Relaxed surfaces of Cd2Gd3Bi3TeO13 (C2/m)

Miller indices refer to the conventional cell with roughly a = 26.3 Å, b = 5.6 Å, c = 11.1 Å, beta = 104.8°. A slab's termination, or an adsorbate's site, needn't be the most stable one. Unless it was free, the lattice is the bulk crystal's, which may come from another functional.

A (100) slab with Bi6O8 beyond the crystal's formula (Bi18Cd8Gd12O60Te4, net moment 2 μB), relaxed in r2SCAN:
102
Lattice="5.5379 0 0 0 22.16 0 0 0 31.0935" pbc="T T F"
O 3.237 17.511 7.565
Bi 5.101 16.557 7.713
O 0.44 18.079 8.77
O 4.491 4.36 9.093
Bi 2.819 13.86 9.114
Bi 2.871 2.726 9.152
Bi 3.323 6.033 9.295
O 1.497 15.582 9.302
O 4.173 15.654 9.407
Bi 2.37 17.514 9.446
O 1.925 4.585 9.807
O 1.396 13.095 10.482
O 1.415 2.006 10.597
O 4.214 1.975 10.557
O 4.178 13.142 10.62
Bi 5.518 11.386 10.738
Bi 0.113 0.254 10.755
Cd 0.123 3.84 11.023
Cd 0.035 14.937 11.045
O 4.105 11.037 12.346
O 1.308 11.096 12.327
O 1.534 22.096 12.36
O 4.325 22.13 12.37
O 4.132 4.019 12.616
Bi 2.831 9.23 12.681
O 1.515 15.101 12.672
Bi 2.832 20.312 12.71
Gd 2.871 1.911 12.765
O 1.578 3.958 12.815
Gd 2.771 13.009 12.76
O 4.068 15.087 12.765
Te 2.826 5.42 13.171
Te 2.806 16.522 13.211
O 4.236 9.01 14.194
O 1.417 20.085 14.222
O 1.526 9.174 14.28
O 4.124 20.227 14.333
Gd 0.028 11.042 14.434
O 1.471 1.773 14.539
O 4.232 1.818 14.515
O 1.407 12.899 14.522
O 4.167 12.877 14.515
Gd 0.083 22.116 14.465
O 4.084 5.614 14.629
O 1.523 5.76 14.621
O 1.537 16.718 14.66
O 4.102 16.815 14.657
Gd 0.072 3.655 14.781
Gd 0.024 14.741 14.793
Cd 0.099 7.452 15.005
Cd 0.004 18.544 15.038
Cd 2.86 9.113 16.137
Cd 2.78 20.201 16.169
Gd 2.83 1.839 16.392
Gd 2.798 12.915 16.385
O 1.302 10.911 16.514
O 4.274 10.866 16.521
O 1.377 21.906 16.547
O 1.431 3.724 16.631
O 4.354 22.035 16.55
O 4.208 3.677 16.662
Gd 2.816 5.54 16.708
O 1.416 14.764 16.667
O 4.194 14.773 16.654
Gd 2.803 16.616 16.741
O 1.458 7.548 16.937
O 4.289 7.452 16.851
O 1.341 18.518 16.901
O 4.169 18.613 16.968
Te 0.077 0.076 18.003
Te 0.037 11.134 17.965
O 1.326 1.539 18.36
Gd 0.034 3.585 18.408
O 4.299 12.565 18.441
Gd 0.049 14.646 18.419
Bi 0.058 7.341 18.464
O 1.315 12.558 18.473
Bi 0.023 18.418 18.495
O 4.311 1.475 18.559
O 4.126 5.532 18.802
O 1.378 5.556 18.816
O 1.474 16.588 18.839
O 4.218 16.605 18.842
Cd 2.813 12.719 20.128
Cd 2.776 1.657 20.15
Bi 2.792 5.242 20.419
Bi 2.821 16.274 20.435
O 1.487 3.492 20.586
O 4.225 3.521 20.61
O 1.424 14.538 20.613
O 4.181 14.538 20.623
O 0.974 0.913 21.369
Bi 5.15 10.135 21.739
O 1.413 12.014 21.798
O 4.276 12.067 21.832
Bi 5.111 21.624 21.871
Bi 0.026 2.771 22.022
O 3.944 1.137 22.079
Bi 0.05 13.796 22.057
O 3.219 9.579 22.416
Bi 2.339 11.1 23.478
O 0.472 10.155 23.626

A (100) slab with Bi3Cd2Gd3TeO11 beyond the crystal's formula (Bi24Cd16Gd24O102Te8), relaxed in r2SCAN:
174
Lattice="11.08 0 0 0 11.0758 0 0 0 41.0489" pbc="T T F"
Bi 6.218 11.04 7.679
Bi 9.534 0.322 7.843
O 7.807 1.547 7.948
O 8.005 9.939 8.283
O 5.455 9.27 8.87
O 5.281 1.089 9.154
Bi 3.488 8.664 9.261
Bi 3.677 2.83 9.385
O 5.382 3.94 9.498
Cd 7.124 2.7 9.676
Cd 7.346 8.479 9.746
O 3.846 7.154 10.528
O 7.374 6.759 10.939
O 3.343 9.903 10.921
O 3.212 4.345 11.003
O 3.379 1.581 11.056
Bi 1.503 0.132 11.313
Bi 1.403 5.433 11.25
Gd 5.316 5.512 11.319
O 7.364 1.344 11.399
O 7.406 4.26 11.351
O 7.315 9.89 11.44
Gd 5.289 0.145 11.463
Te 8.818 5.538 11.72
Te 8.802 0.056 11.856
O 1.562 6.911 12.668
O 1.356 9.746 12.795
O 1.388 1.399 12.937
O 1.217 4.201 12.87
Gd 3.384 8.372 13.021
Gd 3.31 2.858 13.102
O 5.168 4.213 13.119
O 8.918 6.899 13.086
O 5.209 6.975 13.091
O 5.16 1.463 13.206
O 9.095 4.333 13.247
O 5.146 9.782 13.169
O 9.045 1.33 13.31
O 9.064 9.829 13.295
Gd 7.032 2.83 13.438
Gd 7.004 8.407 13.446
Cd 10.839 8.377 13.559
Cd 10.783 2.799 13.7
Cd 1.41 5.608 14.708
Cd 1.415 0.042 14.77
Gd 5.206 5.609 14.985
Gd 5.187 0.075 15.07
O 3.16 4.148 15.135
O 3.176 7.097 15.081
O 3.172 9.65 15.105
O 3.173 1.573 15.165
O 7.045 1.443 15.307
O 7.05 4.21 15.261
Gd 8.898 5.583 15.306
O 7.055 6.99 15.265
O 7.036 9.75 15.29
Gd 8.914 0.053 15.387
O 10.838 7.026 15.355
O 10.883 9.728 15.495
O 10.874 1.47 15.561
O 10.894 4.21 15.561
Te 3.413 2.862 16.605
Te 3.411 8.361 16.562
Bi 10.697 8.33 17.022
O 4.806 1.559 17.148
Gd 6.932 2.826 17.061
Bi 10.692 2.842 17.122
O 4.854 4.124 17.058
O 4.823 7.078 17.065
Gd 6.938 8.353 17.051
O 4.813 9.648 17.094
O 8.9 1.429 17.437
O 8.891 4.203 17.385
O 8.924 6.956 17.359
O 8.931 9.721 17.422
Cd 5.009 0.044 18.838
Cd 5.025 5.579 18.795
Bi 8.561 0.043 19.034
Bi 8.572 5.589 18.996
O 6.84 1.428 19.206
O 6.863 4.218 19.196
O 6.856 6.969 19.158
O 6.838 9.747 19.185
Bi 2.641 2.723 20.363
Bi 2.64 8.28 20.378
O 4.394 4.082 20.46
O 4.424 6.996 20.536
O 4.392 9.621 20.524
O 4.422 1.459 20.6
Bi 6.175 2.819 20.697
Bi 6.176 8.337 20.681
O 1.953 1.323 21.864
O 1.976 4.114 21.853
O 1.978 6.871 21.874
O 1.961 9.648 21.901
Bi 0.255 5.499 22.026
Bi 0.245 11.028 22.063
Cd 3.807 5.497 22.222
Cd 3.791 11.038 22.265
O 10.996 4.113 23.622
O 10.966 6.896 23.638
O 11.005 1.339 23.675
O 10.972 9.661 23.701
Bi 9.204 2.699 23.938
O 4.01 3.982 23.912
O 3.963 1.417 24.002
Gd 1.884 2.716 23.999
O 4.003 6.969 23.966
Gd 1.879 8.264 24.009
Bi 9.2 8.287 24.037
O 3.994 9.54 23.994
Te 5.403 2.679 24.455
Te 5.405 8.256 24.497
O 9.002 1.331 25.499
O 9.023 4.071 25.499
O 9.014 6.888 25.565
Gd 10.982 5.488 25.672
O 9.058 9.591 25.705
O 1.767 1.331 25.799
O 1.771 4.098 25.753
O 1.78 6.867 25.77
O 1.761 9.628 25.794
Gd 10.998 11.034 25.753
O 5.657 1.393 25.924
O 5.643 3.968 25.894
Gd 3.629 5.466 25.99
O 5.644 6.967 25.954
O 5.64 9.52 25.979
Gd 3.61 11.009 26.074
Cd 7.402 5.499 26.289
Cd 7.407 11.009 26.351
Cd 9.113 2.742 27.36
Cd 9.057 8.24 27.501
Gd 1.784 2.711 27.622
Gd 1.812 8.21 27.614
O 10.851 4.211 27.749
O 10.802 1.208 27.813
O 10.832 6.788 27.764
O 3.648 1.328 27.941
O 3.656 4.078 27.854
O 3.67 6.835 27.891
Gd 5.506 2.683 27.957
Gd 5.433 8.245 28.038
O 3.608 9.642 27.968
O 10.979 9.718 27.973
O 7.429 4.142 28.123
O 7.599 1.34 28.189
O 7.46 6.871 28.264
O 7.255 9.705 28.392
Te 0.014 5.485 29.204
Te 11.079 0.003 29.339
Gd 3.527 5.396 29.596
O 1.501 6.727 29.62
Gd 3.5 0.029 29.741
O 1.411 1.281 29.709
O 1.453 4.197 29.661
Bi 7.314 5.409 29.746
Bi 7.413 0.108 29.809
O 5.438 3.96 30.003
O 5.605 1.197 30.057
O 5.473 6.714 30.138
O 1.442 9.857 30.121
O 4.971 9.464 30.532
Cd 1.47 8.138 31.313
Cd 1.692 2.842 31.384
O 3.435 1.601 31.562
Bi 5.14 2.711 31.675
Bi 5.329 7.954 31.799
O 3.536 4.453 31.905
O 3.362 7.347 32.189
O 0.812 6.679 32.778
O 1.01 3.994 33.112
Bi 10.363 5.219 33.219
Bi 2.599 5.578 33.38

A (100) slab with Bi2O2 beyond the crystal's formula (Bi14Cd8Gd12O54Te4), relaxed in r2SCAN:
92
Lattice="11.08 0 0 0 11.0758 0 0 0 28.3757" pbc="T T F"
Bi 5.985 10.883 7.733
Bi 6.077 5.514 7.785
Bi 9.428 5.322 7.94
O 7.865 3.977 7.975
O 7.878 6.688 8.176
O 7.751 10.235 8.368
O 5.507 1.421 9.038
O 5.307 6.958 9.122
O 5.169 9.634 9.203
Bi 3.673 2.77 9.332
O 5.392 4.161 9.256
Bi 3.513 8.268 9.386
Cd 7.202 8.407 9.601
Cd 7.2 2.77 9.711
O 3.376 1.392 10.881
O 3.284 4.144 10.932
O 3.299 6.925 11.008
O 3.241 9.669 11.003
O 7.339 1.292 11.295
Bi 1.481 5.525 11.317
O 7.326 6.865 11.307
Bi 1.477 11.038 11.289
O 7.337 4.302 11.355
Gd 5.255 5.568 11.389
O 7.293 9.808 11.407
Gd 5.252 11.059 11.379
Te 8.758 5.582 11.815
Te 8.766 11.059 11.77
O 1.389 1.344 12.834
O 1.334 4.166 12.872
O 1.318 6.872 12.9
O 1.277 9.708 12.865
Gd 3.304 2.767 13.035
O 5.152 1.385 13.108
O 5.134 4.168 13.126
Gd 3.261 8.309 13.097
O 5.101 9.698 13.142
O 9.029 1.286 13.208
O 5.122 6.927 13.16
O 9.049 9.796 13.242
O 9.038 4.28 13.258
O 8.981 6.845 13.282
Gd 7.001 2.775 13.388
Gd 6.979 8.315 13.394
Cd 10.79 2.77 13.612
Cd 10.769 8.301 13.652
Cd 1.386 0.006 14.74
Cd 1.365 5.538 14.779
Gd 5.154 5.534 15.004
Gd 5.176 11.07 14.998
O 3.175 1.465 15.11
O 3.117 4.03 15.134
O 7.034 1.382 15.233
O 3.127 7.023 15.184
O 3.106 9.589 15.151
Gd 8.894 0 15.295
O 7.021 4.141 15.266
O 7.003 6.924 15.285
O 7.054 9.686 15.25
Gd 8.852 5.542 15.357
O 10.839 1.435 15.493
O 10.82 4.142 15.52
O 10.877 9.675 15.527
O 10.769 6.963 15.559
Te 3.397 2.726 16.577
Te 3.389 8.326 16.622
Gd 6.901 2.742 17.003
O 4.818 4.006 17.037
Gd 6.903 8.326 17.013
O 4.862 9.576 16.986
O 4.829 1.443 17.085
Bi 10.675 2.783 17.074
O 4.815 7.017 17.098
Bi 10.678 8.346 17.103
O 8.857 1.386 17.384
O 8.913 9.718 17.389
O 8.871 4.167 17.46
O 8.782 6.92 17.511
Cd 4.956 5.539 18.681
Cd 4.953 10.978 18.791
Bi 8.643 0.042 19.007
O 6.764 4.148 19.137
Bi 8.483 5.54 19.06
O 6.987 9.751 19.191
O 6.849 1.352 19.268
O 6.649 6.888 19.352
O 4.404 9.149 20.024
O 4.277 1.621 20.215
O 4.291 4.332 20.418
Bi 2.727 2.987 20.45
Bi 6.079 2.794 20.607
Bi 6.17 8.5 20.659

A (100) slab with Bi6O8 beyond the crystal's formula (Bi18Cd8Gd12O60Te4, net moment 2 μB), relaxed in r2SCAN:
102
Lattice="5.5379 0 0 0 22.16 0 0 0 31.0935" pbc="T T F"
Bi 0 16.443 7.651
O 1.373 17.934 7.947
O 4.165 17.934 7.947
Bi 2.769 2.679 9.122
Bi 2.769 13.849 9.107
Bi 2.769 6.027 9.194
O 1.437 15.622 9.324
O 4.101 15.622 9.324
O 1.448 4.462 9.379
O 4.09 4.462 9.379
Bi 2.769 17.501 9.407
O 1.376 13.115 10.547
O 4.162 13.115 10.547
O 1.371 1.979 10.571
O 4.167 1.979 10.571
Bi 0 0.248 10.747
Bi 0 11.375 10.736
Cd 0 3.825 11.016
Cd 0 14.93 11.036
O 1.373 11.056 12.327
O 4.165 11.056 12.327
O 1.374 22.103 12.361
O 4.164 22.103 12.361
O 1.49 3.988 12.706
O 4.048 3.988 12.706
Bi 2.769 9.232 12.672
O 1.491 15.094 12.708
O 4.047 15.094 12.708
Bi 2.769 20.312 12.7
Gd 2.769 1.906 12.759
Gd 2.769 13.007 12.75
Te 2.769 5.42 13.173
Te 2.769 16.521 13.209
O 1.412 9.081 14.232
O 4.126 9.081 14.232
O 1.415 20.143 14.271
O 4.123 20.143 14.271
Gd 0 11.032 14.426
O 1.388 1.791 14.519
O 4.15 1.791 14.519
O 1.389 12.884 14.507
O 4.149 12.884 14.507
Gd 0 22.107 14.452
O 1.484 5.686 14.625
O 4.054 5.686 14.625
O 1.484 16.758 14.657
O 4.054 16.758 14.657
Gd 0 3.649 14.771
Gd 0 14.735 14.786
Cd 0 7.44 15.004
Cd 0 18.533 15.036
Cd 2.769 9.109 16.125
Cd 2.769 20.202 16.156
Gd 2.769 1.833 16.387
Gd 2.769 12.908 16.376
O 1.285 10.884 16.504
O 4.253 10.884 16.504
O 1.284 21.956 16.533
O 4.253 21.956 16.533
O 1.381 3.691 16.639
O 4.157 3.691 16.639
Gd 2.769 5.535 16.707
O 1.38 14.759 16.654
O 4.158 14.759 16.654
Gd 2.769 16.61 16.736
O 1.354 7.499 16.888
O 4.184 7.499 16.888
O 1.357 18.562 16.928
O 4.181 18.562 16.928
Te 0 0.061 17.985
Te 0 11.121 17.952
Gd 0 3.575 18.399
Gd 0 14.635 18.411
O 1.279 1.493 18.452
O 4.259 1.493 18.452
Bi 0 7.329 18.459
O 1.278 12.548 18.453
O 4.26 12.548 18.453
Bi 0 18.411 18.488
O 1.395 5.538 18.797
O 4.143 5.538 18.797
O 1.396 16.586 18.834
O 4.142 16.586 18.834
Cd 2.769 1.656 20.142
Cd 2.769 12.713 20.125
Bi 2.769 5.233 20.411
Bi 2.769 16.268 20.425
O 1.398 3.502 20.587
O 4.14 3.502 20.587
O 1.393 14.528 20.614
O 4.145 14.528 20.614
O 1.321 1.019 21.778
O 4.217 1.019 21.778
Bi 0 10.142 21.754
O 1.332 12.021 21.837
O 4.206 12.021 21.837
Bi 0 2.802 22.036
Bi 0 21.615 21.971
Bi 0 13.794 22.054
O 1.396 9.709 23.213
O 4.142 9.709 23.213
Bi 2.769 11.2 23.51
